Relaxed crystal structures

NiSb (P63/mmc), relaxed in PBEsol:
{"group": "P6_3/mmc", "cell": {"a": 3.915, "c": 5.071}, "sites": [["Ni", "2a", 0, 0, 0], ["Sb", "2c", "1/3", "2/3", 0.25]]}
